Relaxed structures: Sc3RuCoGa4

In Sc3RuCoGa4, a fraction x of the Ga atoms was replaced by Al. Every composition used one cell of 9 atoms with 4 of these sites, and the atoms and the lattice relaxed.

Sc3RuCoGa4 (P-6), relaxed in optPBE-vdW (VASP):
{"group": "P-6", "cell": {"a": 7.28, "c": 3.28}, "sites": [["Co", "1b", 0, 0, 0.5], ["Ga", "1f", "2/3", "1/3", 0.5], ["Ga", "3k", 0.0548, 0.3866, 0.5], ["Ru", "1c", "1/3", "2/3", 0], ["Sc", "3j", 0.3051, 0.2628, 0]]}

Sc3RuCoAlGa3 (P-6), relaxed in PBEsol (VASP):
{"group": "P-6", "cell": {"a": 7.246, "c": 3.192}, "sites": [["Al", "1f", "2/3", "1/3", 0.5], ["Co", "1b", 0, 0, 0.5], ["Ga", "3k", 0.0509, 0.3878, 0.5], ["Ru", "1c", "1/3", "2/3", 0], ["Sc", "3j", 0.2997, 0.2639, 0]]}

Sc3RuCoAlGa3 (P-6), relaxed in optPBE-vdW (VASP):
{"group": "P-6", "cell": {"a": 7.331, "c": 3.257}, "sites": [["Al", "1f", "2/3", "1/3", 0.5], ["Co", "1b", 0, 0, 0.5], ["Ga", "3k", 0.0507, 0.3879, 0.5], ["Ru", "1c", "1/3", "2/3", 0], ["Sc", "3j", 0.2998, 0.2639, 0]]}

Sc3RuCoAl2Ga2 (Pm), relaxed in PBEsol (VASP):
{"group": "Pm", "cell": {"a": 7.211, "b": 3.208, "c": 7.233, "beta": 119.41}, "sites": [["Al", "1b", 0.34, 0.5, 0.9421], ["Al", "1b", 0.6071, 0.5, 0.6709], ["Co", "1b", 0.0005, 0.5, 0.9956], ["Ga", "1b", 0.0535, 0.5, 0.3885], ["Ga", "1b", 0.6636, 0.5, 0.3343], ["Ru", "1a", 0.3291, 0, 0.6634], ["Sc", "1a", 0.3007, 0, 0.2605], ["Sc", "1a", 0.7482, 0, 0.0513], ["Sc", "1a", 0.9572, 0, 0.6932]]}

Sc3RuCoAl2Ga2 (Pm), relaxed in optPBE-vdW (VASP):
{"group": "Pm", "cell": {"a": 7.292, "b": 3.27, "c": 7.311, "beta": 119.51}, "sites": [["Al", "1b", 0.3386, 0.5, 0.9409], ["Al", "1b", 0.6068, 0.5, 0.6713], ["Co", "1b", 0.0002, 0.5, 0.9947], ["Ga", "1b", 0.0553, 0.5, 0.3894], ["Ga", "1b", 0.6626, 0.5, 0.334], ["Ru", "1a", 0.3317, 0, 0.6656], ["Sc", "1a", 0.3008, 0, 0.2594], ["Sc", "1a", 0.7477, 0, 0.0513], ["Sc", "1a", 0.9562, 0, 0.6934]]}

Sc3RuCoAl3Ga (P-6), relaxed in PBEsol (VASP):
{"group": "P-6", "cell": {"a": 7.277, "c": 3.203}, "sites": [["Al", "3k", 0.0603, 0.3966, 0.5], ["Co", "1b", 0, 0, 0.5], ["Ga", "1f", "2/3", "1/3", 0.5], ["Ru", "1c", "1/3", "2/3", 0], ["Sc", "3j", 0.3021, 0.2568, 0]]}

Sc3RuCoAl3Ga (P-6), relaxed in optPBE-vdW (VASP):
{"group": "P-6", "cell": {"a": 7.344, "c": 3.263}, "sites": [["Al", "3k", 0.0617, 0.3971, 0.5], ["Co", "1b", 0, 0, 0.5], ["Ga", "1f", "2/3", "1/3", 0.5], ["Ru", "1c", "1/3", "2/3", 0], ["Sc", "3j", 0.3024, 0.2559, 0]]}

Sc3RuCoAl4 (P-6), relaxed in PBEsol (VASP):
{"group": "P-6", "cell": {"a": 7.357, "c": 3.176}, "sites": [["Al", "1f", "2/3", "1/3", 0.5], ["Al", "3k", 0.0599, 0.3985, 0.5], ["Co", "1b", 0, 0, 0.5], ["Ru", "1c", "1/3", "2/3", 0], ["Sc", "3j", 0.2971, 0.2564, 0]]}

Sc3RuCoAl4 (P-6), relaxed in optPBE-vdW (VASP):
{"group": "P-6", "cell": {"a": 7.415, "c": 3.235}, "sites": [["Al", "1f", "2/3", "1/3", 0.5], ["Al", "3k", 0.0601, 0.3989, 0.5], ["Co", "1b", 0, 0, 0.5], ["Ru", "1c", "1/3", "2/3", 0], ["Sc", "3j", 0.2977, 0.2561, 0]]}
